Relaxed structures from a DFT study of the reaction PH2C(CH3)3(g) → PHC(CH3)3* + H* (dissociative adsorption) at neighbouring atoms of two dimers in one row (bare Si and bare Si) on otherwise H-covered Si(001)-2×1

They can include metastable forms and reference structures, such as a clean host or a free molecule. Learned potentials proposed many of the starting structures, and made any amorphous part.

A slab (C4H57PSi112), relaxed in r2SCAN+rVV10 with the first 64 atoms held:
174
Lattice="15.3748 0 0 0 15.3748 0 0 0 27.5" pbc="T T F"
H 1.922 0.789 6
H 5.766 0.789 6
H 9.609 0.789 6
H 13.453 0.789 6
H 1.922 3.055 6
H 5.766 3.055 6
H 9.609 3.055 6
H 13.453 3.055 6
H 1.922 4.633 6
H 5.766 4.633 6
H 9.609 4.633 6
H 13.453 4.633 6
H 1.922 6.899 6
H 5.766 6.899 6
H 9.609 6.899 6
H 13.453 6.899 6
H 1.922 8.476 6
H 5.766 8.476 6
H 9.609 8.476 6
H 13.453 8.476 6
H 1.922 10.742 6
H 5.766 10.742 6
H 9.609 10.742 6
H 13.453 10.742 6
H 1.922 12.32 6
H 5.766 12.32 6
H 9.609 12.32 6
H 13.453 12.32 6
H 1.922 14.586 6
H 5.766 14.586 6
H 9.609 14.586 6
H 13.453 14.586 6
Si 1.922 1.922 6.968
Si 5.766 1.922 6.968
Si 9.609 1.922 6.968
Si 13.453 1.922 6.968
Si 1.922 5.766 6.968
Si 5.766 5.766 6.968
Si 9.609 5.766 6.968
Si 13.453 5.766 6.968
Si 1.922 9.609 6.968
Si 5.766 9.609 6.968
Si 9.609 9.609 6.968
Si 13.453 9.609 6.968
Si 1.922 13.453 6.968
Si 5.766 13.453 6.968
Si 9.609 13.453 6.968
Si 13.453 13.453 6.968
Si 0 1.922 8.327
Si 3.844 1.922 8.327
Si 7.687 1.922 8.327
Si 11.531 1.922 8.327
Si 0 5.766 8.327
Si 3.844 5.766 8.327
Si 7.687 5.766 8.327
Si 11.531 5.766 8.327
Si 0 9.609 8.327
Si 3.844 9.609 8.327
Si 7.687 9.609 8.327
Si 11.531 9.609 8.327
Si 0 13.453 8.327
Si 3.844 13.453 8.327
Si 7.687 13.453 8.327
Si 11.531 13.453 8.327
Si 7.657 0 9.685
Si 11.565 -0.001 9.683
Si 15.341 -0.001 9.686
Si 3.871 3.844 9.681
Si 7.652 3.844 9.683
Si 11.561 3.846 9.685
Si 15.339 3.845 9.685
Si 3.878 7.688 9.685
Si 7.655 7.686 9.682
Si 11.565 7.684 9.683
Si 15.34 7.688 9.685
Si 3.877 11.532 9.682
Si 7.656 11.532 9.684
Si 11.568 11.534 9.68
Si 15.34 11.531 9.686
Si 3.881 15.372 9.687
Si 9.617 11.547 10.948
Si 1.919 3.843 10.96
Si 9.605 3.84 10.961
Si 1.922 7.69 10.959
Si 9.609 7.689 10.956
Si 1.922 11.535 10.956
Si 1.923 15.372 10.958
Si 9.612 15.361 10.957
Si 5.76 3.835 11.119
Si 13.449 3.842 11.129
Si 5.77 7.697 11.127
Si 13.45 7.694 11.129
Si 5.762 11.541 11.122
Si 13.451 11.535 11.128
Si 5.771 15.36 11.132
Si 13.451 15.367 11.129
Si 9.62 9.622 12.249
Si 1.922 1.92 12.275
Si 9.614 1.911 12.263
Si 1.915 5.767 12.275
Si 9.604 5.767 12.278
Si 1.922 9.613 12.273
Si 9.591 13.449 12.288
Si 1.923 13.452 12.278
Si 5.763 1.915 12.519
Si 13.451 1.916 12.527
Si 5.744 5.762 12.511
Si 13.449 5.769 12.527
Si 5.785 9.622 12.523
Si 13.441 9.616 12.534
Si 5.798 13.445 12.55
Si 13.433 13.449 12.541
Si 7.797 1.881 13.744
Si 7.827 9.782 13.734
Si 0.108 1.917 13.768
Si 3.737 1.917 13.767
Si 11.42 1.901 13.766
Si 7.763 5.723 13.763
Si 0.105 5.766 13.772
Si 3.728 5.764 13.771
Si 11.417 5.762 13.776
Si 0.105 9.618 13.764
Si 3.746 9.623 13.757
Si 11.403 9.66 13.772
Si 7.817 13.344 13.816
Si 11.398 13.424 13.782
Si 0.103 13.451 13.765
Si 3.747 13.451 13.762
Si 8.417 7.743 14.779
Si 0.714 3.84 14.987
Si 3.123 3.839 14.986
Si 8.415 3.794 14.965
Si 10.819 3.828 14.979
Si 0.711 7.695 14.981
Si 3.119 7.701 14.968
Si 10.82 7.711 14.962
Si 0.719 11.534 14.988
Si 3.127 11.536 14.986
Si 10.684 11.536 15.017
Si 8.386 15.33 14.969
Si 0.719 15.37 14.986
Si 3.128 15.368 14.985
Si 10.796 15.358 14.983
Si 8.257 11.529 15.306
H 11.378 11.517 16.344
H 0.187 0 16.382
H 3.661 0.001 16.381
H 7.862 0.012 16.369
H 11.33 0.005 16.378
H 0.185 3.843 16.384
H 3.66 3.847 16.383
H 7.889 3.754 16.362
H 11.329 3.839 16.385
H 0.193 7.693 16.383
H 3.645 7.712 16.372
H 11.236 7.706 16.399
H 0.185 11.528 16.383
H 3.665 11.524 16.381
H 6.207 8.723 16.648
H 6.424 5.468 16.698
P 7.488 8.163 16.824
H 8.944 5.676 17.428
H 8.179 9.237 17.418
H 5.214 6.411 17.581
C 6.183 5.915 17.663
C 7.269 6.885 18.137
C 8.611 6.178 18.337
H 6.089 5.103 18.388
H 9.392 6.875 18.652
H 8.501 5.42 19.116
H 5.897 8.146 19.277
C 6.828 7.594 19.42
H 7.591 8.284 19.785
H 6.655 6.842 20.196

A slab (C4H57PSi112), relaxed in r2SCAN+rVV10 with the first 64 atoms held:
174
Lattice="15.3748 0 0 0 15.3748 0 0 0 27.5" pbc="T T F"
H 1.922 0.789 6
H 5.766 0.789 6
H 9.609 0.789 6
H 13.453 0.789 6
H 1.922 3.055 6
H 5.766 3.055 6
H 9.609 3.055 6
H 13.453 3.055 6
H 1.922 4.633 6
H 5.766 4.633 6
H 9.609 4.633 6
H 13.453 4.633 6
H 1.922 6.899 6
H 5.766 6.899 6
H 9.609 6.899 6
H 13.453 6.899 6
H 1.922 8.476 6
H 5.766 8.476 6
H 9.609 8.476 6
H 13.453 8.476 6
H 1.922 10.742 6
H 5.766 10.742 6
H 9.609 10.742 6
H 13.453 10.742 6
H 1.922 12.32 6
H 5.766 12.32 6
H 9.609 12.32 6
H 13.453 12.32 6
H 1.922 14.586 6
H 5.766 14.586 6
H 9.609 14.586 6
H 13.453 14.586 6
Si 1.922 1.922 6.968
Si 5.766 1.922 6.968
Si 9.609 1.922 6.968
Si 13.453 1.922 6.968
Si 1.922 5.766 6.968
Si 5.766 5.766 6.968
Si 9.609 5.766 6.968
Si 13.453 5.766 6.968
Si 1.922 9.609 6.968
Si 5.766 9.609 6.968
Si 9.609 9.609 6.968
Si 13.453 9.609 6.968
Si 1.922 13.453 6.968
Si 5.766 13.453 6.968
Si 9.609 13.453 6.968
Si 13.453 13.453 6.968
Si 0 1.922 8.327
Si 3.844 1.922 8.327
Si 7.687 1.922 8.327
Si 11.531 1.922 8.327
Si 0 5.766 8.327
Si 3.844 5.766 8.327
Si 7.687 5.766 8.327
Si 11.531 5.766 8.327
Si 0 9.609 8.327
Si 3.844 9.609 8.327
Si 7.687 9.609 8.327
Si 11.531 9.609 8.327
Si 0 13.453 8.327
Si 3.844 13.453 8.327
Si 7.687 13.453 8.327
Si 11.531 13.453 8.327
Si 7.657 0 9.688
Si 11.559 0 9.688
Si 15.338 -0.001 9.688
Si 3.872 3.843 9.681
Si 7.652 3.843 9.681
Si 11.565 3.843 9.683
Si 15.34 3.844 9.685
Si 3.877 7.688 9.684
Si 7.656 7.686 9.68
Si 11.569 7.685 9.68
Si 15.342 7.688 9.685
Si 3.877 11.533 9.682
Si 7.655 11.532 9.684
Si 11.567 11.534 9.681
Si 15.34 11.531 9.686
Si 3.882 15.373 9.689
Si 9.613 7.693 10.948
Si 9.615 11.548 10.95
Si 1.92 3.841 10.959
Si 9.608 3.831 10.953
Si 1.923 7.69 10.958
Si 1.922 11.534 10.957
Si 1.922 15.372 10.958
Si 9.607 15.363 10.97
Si 5.761 3.834 11.118
Si 13.45 3.84 11.129
Si 5.769 7.699 11.123
Si 13.452 7.694 11.128
Si 5.761 11.543 11.123
Si 13.451 11.536 11.128
Si 5.772 15.361 11.137
Si 13.447 15.367 11.132
Si 9.618 9.621 12.248
Si 1.919 1.919 12.275
Si 9.605 1.916 12.278
Si 1.918 5.766 12.272
Si 9.616 5.763 12.252
Si 1.924 9.612 12.275
Si 9.586 13.446 12.297
Si 1.922 13.452 12.279
Si 5.765 1.917 12.525
Si 13.446 1.918 12.532
Si 5.748 5.765 12.504
Si 13.454 5.768 12.524
Si 5.783 9.623 12.52
Si 13.444 9.615 12.532
Si 13.43 13.448 12.544
Si 5.798 13.444 12.554
Si 7.783 5.732 13.726
Si 7.824 9.78 13.733
Si 0.106 1.918 13.768
Si 3.734 1.916 13.766
Si 7.791 1.897 13.771
Si 11.414 1.907 13.776
Si 0.108 5.765 13.771
Si 3.732 5.763 13.765
Si 11.417 5.756 13.762
Si 0.107 9.615 13.766
Si 3.748 9.62 13.761
Si 11.405 9.663 13.767
Si 7.813 13.34 13.83
Si 11.395 13.423 13.789
Si 0.101 13.451 13.766
Si 3.744 13.451 13.762
Si 8.422 7.743 14.768
Si 10.831 7.707 14.945
Si 0.716 3.841 14.986
Si 3.125 3.839 14.983
Si 8.402 3.832 14.98
Si 10.809 3.838 14.987
Si 0.718 7.693 14.983
Si 3.127 7.695 14.972
Si 0.719 11.534 14.989
Si 3.127 11.535 14.987
Si 10.683 11.531 15.022
Si 8.382 15.331 14.979
Si 0.718 15.37 14.986
Si 3.126 15.368 14.985
Si 10.793 15.359 14.989
Si 8.256 11.51 15.31
H 0.185 0 16.382
H 3.66 0.001 16.381
H 7.865 0.008 16.382
H 11.328 0.004 16.384
H 0.187 3.845 16.384
H 3.662 3.849 16.379
H 7.854 3.869 16.373
H 11.331 3.86 16.388
H 0.197 7.689 16.384
H 3.661 7.688 16.373
H 11.285 7.685 16.369
H 0.184 11.527 16.383
H 3.664 11.526 16.382
H 11.376 11.506 16.351
H 6.321 6.866 16.826
P 7.305 7.875 16.761
H 6.531 9.054 16.769
H 9.646 6.412 17.759
H 9.868 8.971 17.758
C 8.123 7.833 18.417
H 8.553 9.976 18.374
H 8.207 5.648 18.456
C 8.878 6.507 18.529
C 9.076 9.026 18.506
H 6.325 7.097 19.418
H 6.468 8.865 19.396
H 9.374 6.465 19.502
C 7.027 7.931 19.479
H 9.545 9.023 19.494
H 7.492 7.907 20.468

A slab (C4H57PSi112), relaxed in r2SCAN+rVV10 with the first 64 atoms held:
174
Lattice="15.3748 0 0 0 15.3748 0 0 0 27.5" pbc="T T F"
H 1.922 0.789 6
H 5.766 0.789 6
H 9.609 0.789 6
H 13.453 0.789 6
H 1.922 3.055 6
H 5.766 3.055 6
H 9.609 3.055 6
H 13.453 3.055 6
H 1.922 4.633 6
H 5.766 4.633 6
H 9.609 4.633 6
H 13.453 4.633 6
H 1.922 6.899 6
H 5.766 6.899 6
H 9.609 6.899 6
H 13.453 6.899 6
H 1.922 8.476 6
H 5.766 8.476 6
H 9.609 8.476 6
H 13.453 8.476 6
H 1.922 10.742 6
H 5.766 10.742 6
H 9.609 10.742 6
H 13.453 10.742 6
H 1.922 12.32 6
H 5.766 12.32 6
H 9.609 12.32 6
H 13.453 12.32 6
H 1.922 14.586 6
H 5.766 14.586 6
H 9.609 14.586 6
H 13.453 14.586 6
Si 1.922 1.922 6.968
Si 5.766 1.922 6.968
Si 9.609 1.922 6.968
Si 13.453 1.922 6.968
Si 1.922 5.766 6.968
Si 5.766 5.766 6.968
Si 9.609 5.766 6.968
Si 13.453 5.766 6.968
Si 1.922 9.609 6.968
Si 5.766 9.609 6.968
Si 9.609 9.609 6.968
Si 13.453 9.609 6.968
Si 1.922 13.453 6.968
Si 5.766 13.453 6.968
Si 9.609 13.453 6.968
Si 13.453 13.453 6.968
Si 0 1.922 8.327
Si 3.844 1.922 8.327
Si 7.687 1.922 8.327
Si 11.531 1.922 8.327
Si 0 5.766 8.327
Si 3.844 5.766 8.327
Si 7.687 5.766 8.327
Si 11.531 5.766 8.327
Si 0 9.609 8.327
Si 3.844 9.609 8.327
Si 7.687 9.609 8.327
Si 11.531 9.609 8.327
Si 0 13.453 8.327
Si 3.844 13.453 8.327
Si 7.687 13.453 8.327
Si 11.531 13.453 8.327
Si 7.657 0 9.688
Si 11.559 0 9.688
Si 15.338 -0.001 9.688
Si 3.872 3.843 9.681
Si 7.652 3.843 9.681
Si 11.564 3.843 9.683
Si 15.34 3.844 9.684
Si 3.878 7.688 9.683
Si 7.656 7.687 9.681
Si 11.568 7.685 9.679
Si 15.342 7.688 9.684
Si 3.877 11.533 9.682
Si 7.655 11.532 9.684
Si 11.566 11.534 9.681
Si 15.34 11.531 9.686
Si 3.882 15.373 9.689
Si 9.614 7.694 10.948
Si 1.92 3.841 10.959
Si 9.607 3.831 10.954
Si 1.923 7.69 10.958
Si 1.922 11.533 10.957
Si 9.614 11.549 10.951
Si 1.922 15.371 10.957
Si 9.608 15.362 10.97
Si 5.761 3.835 11.119
Si 13.45 3.839 11.128
Si 5.769 7.699 11.123
Si 13.452 7.694 11.127
Si 5.762 11.543 11.123
Si 13.451 11.536 11.128
Si 5.772 15.361 11.136
Si 13.447 15.367 11.132
Si 9.616 9.622 12.249
Si 1.919 1.919 12.274
Si 9.605 1.916 12.278
Si 1.918 5.766 12.271
Si 9.615 5.764 12.253
Si 1.924 9.612 12.275
Si 9.584 13.447 12.298
Si 1.921 13.452 12.279
Si 5.765 1.917 12.525
Si 13.445 1.918 12.532
Si 5.749 5.766 12.505
Si 13.454 5.768 12.522
Si 5.783 9.622 12.52
Si 13.444 9.615 12.531
Si 13.429 13.448 12.544
Si 5.798 13.444 12.553
Si 7.783 5.734 13.73
Si 7.823 9.779 13.735
Si 0.105 1.917 13.768
Si 3.734 1.916 13.765
Si 7.791 1.897 13.771
Si 11.414 1.907 13.776
Si 0.108 5.765 13.77
Si 3.732 5.763 13.765
Si 11.417 5.755 13.759
Si 0.107 9.615 13.765
Si 3.747 9.62 13.76
Si 11.406 9.664 13.766
Si 7.812 13.341 13.83
Si 11.394 13.424 13.789
Si 0.101 13.451 13.766
Si 3.745 13.451 13.761
Si 8.423 7.744 14.773
Si 10.834 7.708 14.941
Si 0.716 3.841 14.986
Si 3.124 3.838 14.982
Si 8.402 3.832 14.98
Si 10.809 3.839 14.987
Si 0.718 7.693 14.982
Si 3.127 7.695 14.972
Si 0.719 11.533 14.988
Si 3.128 11.535 14.986
Si 10.682 11.532 15.021
Si 8.381 15.332 14.981
Si 0.718 15.37 14.986
Si 3.126 15.368 14.985
Si 10.792 15.359 14.99
Si 8.258 11.511 15.309
H 0.185 0 16.382
H 3.66 0.001 16.38
H 7.865 0.008 16.384
H 11.327 0.004 16.385
H 0.186 3.845 16.383
H 3.661 3.846 16.378
H 7.855 3.867 16.373
H 11.332 3.862 16.387
H 0.197 7.689 16.383
H 3.66 7.688 16.373
H 11.296 7.681 16.362
H 0.187 11.526 16.384
H 3.665 11.526 16.381
H 11.373 11.506 16.351
P 7.336 7.881 16.784
H 6.56 9.058 16.802
H 6.357 6.871 16.876
H 9.703 6.428 17.72
H 9.911 8.999 17.711
C 8.195 7.845 18.419
H 8.613 9.99 18.384
H 8.285 5.661 18.456
C 8.956 6.521 18.511
C 9.145 9.042 18.487
H 6.559 8.869 19.439
H 9.478 6.48 19.47
H 6.432 7.1 19.476
C 7.128 7.94 19.512
H 9.65 9.032 19.456
H 7.622 7.925 20.486
